Relaxed crystal structures

Ga3AlO3 (P63/mmc), relaxed in r2SCAN:
{"group": "P6_3/mmc", "cell": {"a": 3.125, "c": 19.636}, "sites": [["Ga", "2a", 0, 0, 0], ["Ga", "4f", "1/3", "2/3", 0.6016], ["Al", "2c", "1/3", "2/3", 0.25], ["O", "2d", "1/3", "2/3", 0.75], ["O", "4f", "1/3", "2/3", 0.1522]]}

Ga3AlO3 (C2/m), relaxed in r2SCAN:
{"group": "C2/m", "cell": {"a": 14.339, "b": 2.896, "c": 10.716, "beta": 126.77}, "sites": [["Al", "4i", 0.334, 0, -0.0183], ["O", "4i", 0.9328, 0, 0.0813], ["O", "4i", 0.2831, 0, 0.1183], ["O", "4i", 0.6519, 0, 0.1813], ["Ga", "4i", 0.0947, 0, 0.2233], ["Ga", "4i", 0.4019, 0, 0.3349], ["Ga", "4i", 0.1039, 0, 0.46]]}

Ga3AlO3 (P-3), relaxed in r2SCAN:
{"group": "P-3", "cell": {"a": 5.326, "c": 7.514}, "sites": [["Al", "2d", "1/3", "2/3", 0.0102], ["O", "6g", 0.4137, 0.0037, 0.142], ["Ga", "6g", 0.3283, 0.0889, 0.3581]]}

ScGa3O3 (P-31m), relaxed in r2SCAN:
{"group": "P-31m", "cell": {"a": 5.756, "c": 7.573}, "sites": [["Sc", "2c", "1/3", "2/3", 0], ["Ga", "6k", 0.2889, 0, 0.3721], ["O", "6k", 0.427, 0, 0.1612]]}

Ga3AlO3 (C2/m), relaxed in r2SCAN:
{"group": "C2/m", "cell": {"a": 14.524, "b": 2.941, "c": 40.954, "beta": 98.31}, "sites": [["Al", "4i", 0.3402, 0, 0.0002], ["Al", "4i", 0.619, 0, 0.114], ["Al", "4i", 0.9388, 0, 0.1137], ["Al", "4i", 0.8985, 0, 0.2276], ["Al", "4i", 0.2178, 0, 0.2278], ["O", "4i", 0.8946, 0, 0.0242], ["O", "4i", 0.2342, 0, 0.0241], ["O", "4i", 0.5732, 0, 0.0291], ["O", "4i", 0.3844, 0, 0.0896], ["O", "4i", 0.0447, 0, 0.0898], ["O", "4i", 0.7058, 0, 0.0847], ["O", "4i", 0.1734, 0, 0.1381], ["O", "4i", 0.5132, 0, 0.1379], ["O", "4i", 0.852, 0, 0.1429], ["O", "4i", 0.6633, 0, 0.2038], ["O", "4i", 0.3235, 0, 0.2036], ["O", "4i", 0.9851, 0, 0.1984], ["O", "4i", 0.4531, 0, 0.2514], ["O", "4i", 0.7924, 0, 0.2518], ["O", "4i", 0.1349, 0, 0.2582], ["Ga", "4i", 0.0162, 0, 0.0437], ["Ga", "4i", 0.2627, 0, 0.0701], ["Ga", "4i", 0.2951, 0, 0.1576], ["Ga", "4i", 0.5421, 0, 0.1839], ["Ga", "4i", 0.5745, 0, 0.2731], ["Ga", "4i", 0.8275, 0, 0.298], ["Ga", "4i", 0.5933, 0, 0.3334], ["Ga", "4i", 0.956, 0, 0.3504], ["Ga", "4i", 0.2485, 0, 0.3419], ["Ga", "4i", 0.634, 0, 0.3976], ["Ga", "4i", 1.0195, 0, 0.4315], ["Ga", "4i", 0.3689, 0, 0.394], ["Ga", "4i", 0.7857, 0, 0.4399], ["Ga", "4i", 0.1739, 0, 0.4807], ["Ga", "4i", 0.429, 0, 0.4763]]}

Ga3AlO3 (C2/m), relaxed in r2SCAN:
{"group": "C2/m", "cell": {"a": 107.51, "b": 2.93, "c": 5.665, "beta": 90.18}, "sites": [["Ga", "4i", 0.0098, 0, 0.7496], ["Al", "4i", 0.5176, 0, 0.2369], ["O", "4i", 0.018, 0, 0.0318], ["O", "4i", 0.0192, 0, 0.473], ["O", "4i", 0.5003, 0, 0.2588], ["Ga", "4i", 0.5645, 0, 0.4967], ["Al", "4i", 0.0721, 0, -0.0143], ["O", "4i", 0.5728, 0, 0.7789], ["O", "4i", 0.5738, 0, 0.2191], ["O", "4i", 0.0549, 0, 0.0052], ["Ga", "4i", 0.5448, 0, -0.003], ["Al", "4i", 0.0371, 0, 0.51], ["O", "4i", 0.5366, 0, 0.7149], ["O", "4i", 0.5355, 0, 0.2738], ["O", "4i", 0.0544, 0, 0.4885], ["Ga", "4i", 0.1198, 0, 0.2426], ["Al", "4i", 0.6258, 0, 0.7445], ["O", "4i", 0.1279, 0, 0.5318], ["O", "4i", 0.1281, 0, -0.0433], ["O", "4i", 0.6089, 0, 0.7486], ["Ga", "4i", 0.0989, 0, 0.7416], ["Al", "4i", 0.5919, 0, 0.2551], ["O", "4i", 0.091, 0, 0.4583], ["O", "4i", 0.0901, 0, 0.0218], ["O", "4i", 0.6094, 0, 0.2395], ["Ga", "4i", 0.159, 0, 0.1153], ["Ga", "4i", 0.1594, 0, 0.6147], ["Ga", "4i", 0.6787, 0, 0.3689], ["Ga", "4i", 0.6786, 0, 0.8719], ["Ga", "4i", 0.2001, 0, 0.373], ["Ga", "4i", 0.2, 0, 0.872], ["Ga", "4i", 0.7188, 0, 0.1234], ["Ga", "4i", 0.7188, 0, 0.6237], ["Ga", "4i", 0.2405, 0, 0.1243], ["Ga", "4i", 0.2406, 0, 0.625]]}

Ga3AlO3 (Cmc21), relaxed in r2SCAN:
{"group": "Cmc2_1", "cell": {"a": 7.967, "b": 11.47, "c": 4.636}, "sites": [["Al", "4a", 0, 0.087, 0.558], ["O", "4a", 0, 0.0617, 0.9348], ["O", "8b", 0.1779, 0.1769, 0.4663], ["Ga", "8b", 0.2803, 0.1604, 0.0995], ["Ga", "4a", 0, 0.4685, 0.4565]]}

Ga3AlO3 (C2/m), relaxed in r2SCAN:
{"group": "C2/m", "cell": {"a": 12.088, "b": 2.944, "c": 49.316, "beta": 95.58}, "sites": [["Ga", "4i", 0.0697, 0, 0.0333], ["Al", "4i", 0.3269, 0, 0.0205], ["O", "4i", 0.8081, 0, 0.0433], ["O", "4i", 0.171, 0, 0.007], ["O", "4i", 0.481, 0, 0.0271], ["Ga", "4i", 0.9983, 0, 0.1462], ["Al", "4i", 0.2553, 0, 0.1332], ["O", "4i", 0.7365, 0, 0.156], ["O", "4i", 0.0994, 0, 0.1198], ["O", "4i", 0.4095, 0, 0.1398], ["Ga", "4i", 0.8587, 0, 0.0794], ["Al", "4i", 0.6015, 0, 0.0923], ["O", "4i", 0.1203, 0, 0.0695], ["O", "4i", 0.7575, 0, 0.1058], ["O", "4i", 0.4474, 0, 0.0857], ["Ga", "4i", 0.9277, 0, 0.2598], ["Al", "4i", 0.1847, 0, 0.2457], ["O", "4i", 0.6689, 0, 0.2687], ["O", "4i", 1.0282, 0, 0.2326], ["O", "4i", 0.3379, 0, 0.2524], ["Ga", "4i", 0.7874, 0, 0.1921], ["Al", "4i", 0.5297, 0, 0.2052], ["O", "4i", 0.0487, 0, 0.1824], ["O", "4i", 0.6862, 0, 0.2185], ["O", "4i", 0.3758, 0, 0.1985], ["Ga", "4i", 0.9863, 0, 0.3093], ["Ga", "4i", 0.6769, 0, 0.3062], ["Ga", "4i", 0.3299, 0, 0.3332], ["Ga", "4i", 0.5487, 0, 0.3548], ["Ga", "4i", 0.332, 0, 0.3844], ["Ga", "4i", 0.9837, 0, 0.4147], ["Ga", "4i", 0.6671, 0, 0.4033], ["Ga", "4i", 0.7488, 0, 0.4544], ["Ga", "4i", 0.9633, 0, 0.4654], ["Ga", "4i", 0.1538, 0, 0.4918]]}

Ga3AlO3 (P21/c), relaxed in r2SCAN:
{"group": "P2_1/c", "cell": {"a": 30.816, "b": 4.839, "c": 5.001, "beta": 88.29}, "sites": [["Al", "4e", 0.0798, 0.0055, 0.241], ["Al", "4e", 0.0334, 0.5024, 0.309], ["O", "4e", 0.0566, 0.8049, 0.5241], ["O", "4e", 0.0915, 0.151, 0.8854], ["O", "4e", 0.022, 0.3463, 0.663], ["O", "4e", 0.1355, 0.8804, 0.2283], ["O", "4e", 0.3518, 0.104, 0.8764], ["O", "4e", 0.3905, 0.6039, 0.8693], ["Ga", "4e", 0.148, 0.9674, 0.8641], ["Ga", "4e", 0.2222, 0.1161, 0.7622], ["Ga", "4e", 0.2629, 0.889, 0.3179], ["Ga", "4e", 0.3378, 0.0429, 0.244], ["Ga", "4e", 0.4045, 0.5431, 0.2318], ["Ga", "4e", 0.4796, 0.1075, 0.7808]]}

Ga3AlO3 (P-1), relaxed in r2SCAN:
{"group": "P-1", "cell": {"a": 31.256, "b": 4.778, "c": 5.085, "alpha": 90.25, "beta": 92.89, "gamma": 94.34}, "sites": [["Al", "2i", 0.0784, 0.0449, 0.2779], ["Al", "2i", 0.0788, 0.532, 0.7796], ["Al", "2i", 0.033, 0.521, 0.3265], ["Al", "2i", 0.0332, 0.0128, 0.8262], ["O", "2i", 0.0557, 0.8337, 0.5509], ["O", "2i", 0.0557, 0.7214, 0.0515], ["O", "2i", 0.0909, 0.1949, 0.9309], ["O", "2i", 0.0907, 0.3947, 0.4301], ["O", "2i", 0.022, 0.3555, 0.6725], ["O", "2i", 0.0218, 0.1663, 0.1724], ["O", "2i", 0.1331, 0.9487, 0.2958], ["O", "2i", 0.1334, 0.6844, 0.7948], ["O", "2i", 0.2377, 0.5459, 0.8119], ["O", "2i", 0.236, 0.0416, 0.5239], ["O", "2i", 0.2741, 0.5626, 0.3209], ["O", "2i", 0.2727, 0.0632, 0.0374], ["Ga", "2i", 0.1474, 0.0346, 0.9489], ["Ga", "2i", 0.146, 0.607, 0.4398], ["Ga", "2i", 0.2213, 0.1662, 0.8602], ["Ga", "2i", 0.2228, 0.6513, 0.464], ["Ga", "2i", 0.2876, 0.1892, 0.3854], ["Ga", "2i", 0.2886, 0.6957, -0.0172], ["Ga", "2i", 0.3618, 0.154, 0.5629], ["Ga", "2i", 0.3625, 0.6557, 0.8513], ["Ga", "2i", 0.4036, 0.205, 0.0645], ["Ga", "2i", 0.4036, 0.7042, 0.3765], ["Ga", "2i", 0.479, 0.2322, 0.9003], ["Ga", "2i", 0.479, 0.7324, 0.5868]]}

Ga3AlO3 (C2/m), relaxed in r2SCAN:
{"group": "C2/m", "cell": {"a": 12.08, "b": 2.938, "c": 12.751, "beta": 129.07}, "sites": [["Ga", "4i", 0.1747, 0, 0.1745], ["Al", "4i", 0.3859, 0, 0.0971], ["O", "4i", 0.9365, 0, 0.2122], ["O", "4i", 0.1933, 0, 0.0375], ["O", "4i", 0.5606, 0, 0.1335], ["Ga", "4i", 0.3633, 0, 0.4252], ["Ga", "4i", 0.1058, 0, 0.3875]]}
